Relaxed crystal structures

AuIrO2 (R-3m), relaxed in r2SCAN:
{"group": "R-3m", "cell": {"a": 3.176, "c": 18.1}, "sites": [["Au", "3a", 0, 0, 0], ["Ir", "3b", 0, 0, 0.5], ["O", "6c", 0, 0, 0.1145]]}

BiAuO2 (C2/m), relaxed in r2SCAN:
{"group": "C2/m", "cell": {"a": 5.837, "b": 5.961, "c": 8.127, "beta": 103.55}, "sites": [["Bi", "4i", 0.8415, 0, 0.1498], ["Au", "4f", 0.25, 0.25, 0.5], ["O", "4g", 0, 0.2315, 0], ["O", "4i", 0.2035, 0, 0.3218]]}

AuRhO2 (R-3m), relaxed in r2SCANh:
{"group": "R-3m", "cell": {"a": 3.091, "c": 18.266}, "sites": [["Au", "3a", 0, 0, 0], ["Rh", "3b", 0, 0, 0.5], ["O", "6c", 0, 0, 0.1125]]}

CoAuO2 (Cmmm), relaxed in r2SCAN:
{"group": "Cmmm", "cell": {"a": 6.386, "b": 6.492, "c": 2.762}, "sites": [["Co", "2a", 0, 0, 0], ["Au", "2c", 0.5, 0, 0.5], ["O", "4h", 0.1867, 0, 0.5]]}

CoAuO2 (P63/mmc), relaxed in r2SCAN:
{"group": "P6_3/mmc", "cell": {"a": 2.883, "c": 24.338}, "sites": [["Au", "2a", 0, 0, 0], ["Au", "2c", "1/3", "2/3", 0.25], ["Co", "4f", "1/3", "2/3", 0.625], ["O", "4e", 0, 0, 0.0861], ["O", "4f", "1/3", "2/3", 0.1639]]}
